Relaxed surfaces of ThCr2Si2C (P4/mmm)

Miller indices refer to the conventional cell with roughly a = 4.1 Å, c = 5.3 Å. A slab's termination, or an adsorbate's site, needn't be the most stable one. Unless it was free, the lattice is the bulk crystal's, which may come from another functional.

A (001) slab (8 C, 16 Cr, 16 Si and 8 Th atoms), relaxed in r2SCAN:
48
Lattice="5.6847 0 0 0 11.4546 0 0 0 26.3341" pbc="T T F"
Th 0 5.732 8.075
Th 2.842 8.581 8.067
Si 2.842 5.678 8.918
Si 0 2.881 8.98
Si 0 8.609 8.956
Si 2.842 11.438 8.979
C 0 0.015 10.443
Cr 1.418 1.437 10.404
Cr 4.267 1.437 10.404
C 2.842 2.872 10.491
Cr 1.453 4.257 10.471
Cr 4.232 4.257 10.471
C 0 5.71 10.482
Cr 1.41 7.149 10.538
Cr 4.275 7.149 10.538
C 2.842 8.59 10.451
Cr 1.386 10.063 10.478
Cr 4.298 10.063 10.478
Si 2.842 0.012 11.95
Si 0 2.873 11.945
Si 0 8.592 11.939
Si 2.842 5.728 11.97
Th 2.842 8.597 13.121
Th 0 0.005 13.184
Th 2.842 2.87 13.214
Th 0 5.733 13.15
Si 2.842 0.001 14.365
Si 0 2.865 14.396
Si 2.842 5.739 14.385
Si 0 8.6 14.389
Cr 1.41 1.422 15.796
Cr 4.275 1.422 15.796
C 2.842 8.6 15.843
C 2.842 2.864 15.883
Cr 1.386 4.336 15.856
Cr 4.299 4.336 15.856
C 0 5.743 15.892
Cr 1.418 7.164 15.931
Cr 4.267 7.164 15.931
Cr 1.453 9.985 15.863
Cr 4.232 9.985 15.863
C 0 11.438 15.853
Si 0 2.882 17.379
Si 2.842 5.711 17.356
Si 0 8.608 17.354
Si 2.842 11.405 17.416
Th 0 0.005 18.26
Th 2.842 2.854 18.268

A (001) slab (8 C, 16 Cr, 16 Si and 8 Th atoms), relaxed in r2SCAN with the first 24 atoms held:
48
Lattice="5.6847 0 0 0 11.4546 0 0 0 25.1161" pbc="T T F"
C 0 0 10.489
Cr 1.414 1.43 10.489
Cr 4.27 1.43 10.489
C 2.842 2.864 10.489
Cr 1.414 4.297 10.489
Cr 4.27 4.297 10.489
C 0 5.727 10.489
Cr 1.414 7.158 10.489
Cr 4.27 7.158 10.489
C 2.842 8.591 10.489
Cr 1.414 10.024 10.489
Cr 4.27 10.024 10.489
Si 2.842 0 11.949
Si 0 2.864 11.943
Si 2.842 5.727 11.949
Si 0 8.591 11.943
Th 0 0 13.167
Th 2.842 2.864 13.167
Th 0 5.727 13.167
Th 2.842 8.591 13.167
Si 2.842 0 14.385
Si 0 2.864 14.391
Si 2.842 5.727 14.385
Si 0 8.591 14.391
Th 0 0 8.057
Th 2.842 2.864 8.06
Th 0 5.727 8.057
Th 2.842 8.591 8.06
Si 2.842 0 9
Si 0 2.864 9.008
Si 2.842 5.727 9
Si 0 8.591 9.008
C 0 0 15.841
C 2.842 2.864 15.794
C 0 5.727 15.841
C 2.842 8.591 15.794
Cr 1.416 1.426 15.873
Cr 4.269 1.426 15.873
Cr 1.416 4.301 15.873
Cr 4.269 4.301 15.873
Cr 1.416 7.154 15.873
Cr 4.269 7.154 15.873
Cr 1.416 10.028 15.873
Cr 4.269 10.028 15.873
Si 2.842 0 17.187
Si 0 2.864 17.193
Si 2.842 5.727 17.187
Si 0 8.591 17.193

A (102) slab (20 C, 40 Cr, 40 Si and 20 Th atoms), relaxed in r2SCAN:
120
Lattice="12.5683 0 0 2.2834 12.4376 0 0 0 26.7711" pbc="T T F"
Cr 4.714 3.916 8.059
Cr 12.14 10.134 8.059
C 3.428 2.81 8.843
Si 12.772 2.77 8.777
Si 10.233 5.86 8.803
Si 7.63 8.989 8.777
C 10.854 9.029 8.843
Si 5.091 12.079 8.803
Si 6.742 2.885 8.929
Si 4.089 6.102 8.922
Si 14.167 9.103 8.929
Si 11.514 12.321 8.922
Cr 4.743 1.224 8.989
Th 9.791 2.888 9.035
Cr 2.078 4.423 9.015
C 13.494 5.895 9.015
Th 7.233 5.98 9.041
Cr 12.168 7.443 8.989
Th 4.649 9.107 9.035
Cr 9.504 10.642 9.015
C 8.351 12.114 9.015
Th 14.658 12.199 9.041
Cr 2.155 1.77 9.975
Cr 12.152 4.853 10.019
Cr 9.581 7.989 9.975
Cr 7.009 11.071 10.019
Si 10.238 0.611 11.038
Si 5.095 6.83 11.038
C 0.847 0.653 11.13
Th 7.172 0.694 11.129
Si 7.671 3.747 11.057
Th 2.03 6.913 11.129
C 8.273 6.872 11.13
Si 2.529 9.965 11.057
Cr 12.143 2.22 11.189
Th 4.595 3.788 11.165
C 10.853 3.77 11.154
Cr 9.582 5.332 11.185
Cr 7 8.439 11.189
C 5.711 9.989 11.154
Th 12.021 10.006 11.165
Cr 4.439 11.551 11.185
Si 4.041 0.686 11.28
Si 1.488 3.821 11.309
Si 11.467 6.905 11.28
Si 8.913 10.04 11.309
Cr 9.562 2.678 12.27
Cr 6.994 5.802 12.292
Cr 4.42 8.897 12.27
Cr 14.42 12.02 12.292
Si 5.105 1.576 13.296
Si 2.529 4.711 13.318
Si 12.531 7.795 13.296
Si 9.955 10.929 13.318
Cr 9.579 0.053 13.387
Th 1.996 1.611 13.386
C 8.28 1.611 13.386
Cr 6.98 3.169 13.384
C 5.708 4.72 13.386
Th 11.993 4.72 13.386
Cr 4.437 6.272 13.387
C 3.137 7.83 13.386
Th 9.421 7.83 13.386
Cr 1.838 9.388 13.384
Th 6.85 10.939 13.386
C 13.134 10.939 13.386
Si 11.454 1.646 13.476
Si 8.888 4.73 13.454
Si 6.312 7.865 13.476
Si 3.746 10.949 13.454
Cr 6.997 0.544 14.501
Cr 4.423 3.639 14.479
Cr 1.855 6.763 14.501
Cr 11.849 9.858 14.479
Si 12.518 2.536 15.492
Si 9.929 5.62 15.462
Si 7.376 8.755 15.492
Si 4.787 11.839 15.462
Cr 4.416 1.002 15.582
Th 9.387 2.528 15.642
C 3.144 2.569 15.641
Cr 1.835 4.109 15.587
Th 6.822 5.653 15.606
C 13.132 5.671 15.617
Cr 11.842 7.221 15.582
Th 4.245 8.747 15.642
C 10.57 8.788 15.641
Cr 9.261 10.328 15.587
C 7.989 11.89 15.617
Th 14.248 11.872 15.606
Si 6.322 2.611 15.734
Si 3.746 5.694 15.714
Si 13.747 8.83 15.734
Si 11.171 11.913 15.714
Cr 1.836 1.452 16.796
Cr 11.833 4.588 16.752
Cr 9.262 7.671 16.796
Cr 6.691 10.807 16.752
Th 6.768 0.334 17.736
Th 4.184 3.461 17.731
Th 1.626 6.553 17.736
Th 11.61 9.68 17.731
Si 9.818 0.338 17.842
Cr 11.817 1.998 17.782
Si 7.328 3.339 17.849
C 10.492 3.546 17.757
Cr 9.339 5.018 17.757
Si 4.675 6.556 17.842
Cr 6.674 8.217 17.782
Si 2.186 9.558 17.849
C 5.349 9.765 17.757
Cr 4.197 11.237 17.757
C 0.563 0.412 17.929
C 7.989 6.631 17.929
Si 3.787 0.452 17.994
Si 1.184 3.581 17.968
Si 11.213 6.671 17.994
Si 8.61 9.8 17.968
Cr 6.702 5.525 18.712
Cr 14.128 11.744 18.712

A (100) slab (12 C, 24 Cr, 24 Si and 12 Th atoms), relaxed in r2SCAN with the first 24 atoms held:
72
Lattice="5.3571 0 0 0 16.1392 0 0 0 25.7163" pbc="T T F"
Cr 2.679 3.986 11.845
Cr 2.679 12.056 11.845
Si 1.224 1.972 11.851
Si 4.133 1.972 11.851
Si 1.218 6.007 11.851
Si 4.139 6.007 11.851
Cr 2.679 8.028 11.857
Si 1.224 10.042 11.851
Si 4.133 10.042 11.851
Si 1.218 14.077 11.851
Si 4.139 14.077 11.851
Cr 2.679 16.098 11.857
Cr 2.679 1.951 13.864
Th 0 3.975 13.868
C 2.679 3.975 13.868
Cr 2.679 5.998 13.872
Th 0 8.009 13.868
C 2.679 8.009 13.868
Cr 2.679 10.021 13.864
Th 0 12.044 13.868
C 2.679 12.044 13.868
Cr 2.679 14.067 13.872
Th 0 16.079 13.868
C 2.679 16.079 13.868
Si 1.255 2.009 7.716
Si 4.102 2.009 7.716
Si 1.262 6.019 7.733
Si 4.095 6.019 7.733
Si 1.255 10.079 7.716
Si 4.102 10.079 7.716
Si 1.262 14.089 7.733
Si 4.095 14.089 7.733
Cr 2.679 0.008 7.949
Cr 2.679 8.077 7.949
Cr 2.679 4 7.99
Cr 2.679 12.07 7.99
Th 0 8.043 9.739
Th 0 16.112 9.739
Th 0 4.001 9.755
Th 0 12.071 9.755
Cr 2.679 1.982 9.888
C 2.679 4.006 9.858
Cr 2.679 6.041 9.902
C 2.679 8.05 9.862
Cr 2.679 10.052 9.888
C 2.679 12.075 9.858
Cr 2.679 14.111 9.902
C 2.679 16.12 9.862
Cr 2.679 3.954 15.832
Cr 2.679 7.969 15.841
Cr 2.679 12.023 15.832
Cr 2.679 16.038 15.841
Si 1.203 1.933 15.902
Si 4.155 1.933 15.902
Si 1.218 5.968 15.897
Si 4.139 5.968 15.897
Si 1.203 10.002 15.902
Si 4.155 10.002 15.902
Si 1.218 14.037 15.897
Si 4.139 14.037 15.897
Cr 2.679 1.94 17.848
Th 0 3.961 17.809
Cr 2.679 5.935 17.818
Cr 2.679 10.01 17.848
Th 0 12.03 17.809
Cr 2.679 14.005 17.818
Th 0 7.988 17.87
Th 0 16.058 17.87
C 2.679 3.965 18.06
C 2.679 7.95 18.088
C 2.679 12.034 18.06
C 2.679 16.019 18.088

A (101) slab (16 C, 32 Cr, 32 Si and 16 Th atoms), relaxed in r2SCAN with the first 36 atoms held:
96
Lattice="7.8112 0 0 -0.4631 13.8567 0 0 0 27.7816" pbc="T T F"
Si 1.233 3.139 11.769
Si 6.972 6.601 11.772
Si 4.907 10.067 11.769
Si 2.835 13.529 11.772
Th 4.137 2.541 12.647
Cr 7.003 4.274 12.642
Th 2.069 6.005 12.647
Th 0 9.469 12.647
Cr 2.866 11.202 12.642
Th 5.743 12.933 12.647
Cr 1.271 0.807 12.652
Cr 4.945 7.736 12.652
Si 7.041 1.942 13.526
Si 4.976 5.409 13.522
Si 2.904 8.871 13.526
Si 0.839 12.337 13.522
C 2.3 1.444 14.259
Cr 1.271 3.172 14.262
C 0.232 4.908 14.259
Cr 7.003 6.644 14.256
C 5.974 8.372 14.259
Cr 4.945 10.1 14.262
C 3.906 11.836 14.259
Cr 2.866 13.572 14.256
Si 5.37 0.945 14.991
Si 3.298 4.407 14.995
Si 1.233 7.873 14.991
Si 6.972 11.335 14.995
Th 0.463 0.347 15.87
Cr 3.329 2.08 15.865
Th 6.206 3.811 15.87
Cr 1.271 5.542 15.875
Th 4.137 7.275 15.87
Cr 7.003 9.008 15.865
Th 2.069 10.739 15.87
Cr 4.945 12.47 15.875
Cr 5.019 0.627 7.908
Cr 2.947 4.178 7.94
C 1.773 5.79 7.885
Cr 0.882 7.555 7.908
Cr 6.621 11.106 7.94
C 5.447 12.718 7.885
C 3.775 2.373 7.955
C 7.449 9.301 7.955
Si 5.001 5.384 8.518
Si 0.864 12.312 8.518
Si 7.013 1.908 8.572
Si 2.876 8.836 8.572
Th 2.071 1.273 9.379
Cr 4.973 3.031 9.376
Th 0.016 4.747 9.398
Cr 2.934 6.502 9.399
Th 5.745 8.202 9.379
Cr 0.836 9.959 9.376
Th 3.69 11.675 9.398
Cr 6.608 13.43 9.399
Si 4.986 0.687 10.335
Si 0.849 7.616 10.335
Si 2.903 4.139 10.363
Si 6.577 11.067 10.363
C 0.26 0.184 11.039
C 5.992 3.656 11.025
C 3.934 7.113 11.039
C 1.855 10.585 11.025
Cr 7.004 1.919 11.064
Cr 4.957 5.37 11.06
Cr 2.867 8.848 11.064
Cr 0.82 12.299 11.06
Si 1.271 3.198 16.788
Si 7.022 6.668 16.79
Si 4.945 10.127 16.788
Si 2.884 13.596 16.79
Cr 5.396 1.009 17.417
Cr 3.33 4.441 17.428
C 2.3 6.181 17.446
Cr 1.259 7.938 17.417
Cr 7.004 11.369 17.428
C 5.974 13.11 17.446
C 4.348 2.727 17.455
C 0.21 9.655 17.455
Si 7.467 2.225 18.516
Si 5.423 5.741 18.48
Si 3.33 9.153 18.516
Si 1.286 12.669 18.48
Cr 3.263 6.746 18.948
Cr 6.937 13.674 18.948
Cr 5.326 3.36 18.988
Cr 1.189 10.288 18.988
Th 2.684 1.712 19.086
Th 0.578 5.151 19.067
Th 6.358 8.641 19.086
Th 4.252 12.08 19.067
Si 5.572 1.079 19.951
Si 3.425 4.542 19.994
Si 1.435 8.007 19.951
Si 7.099 11.471 19.994
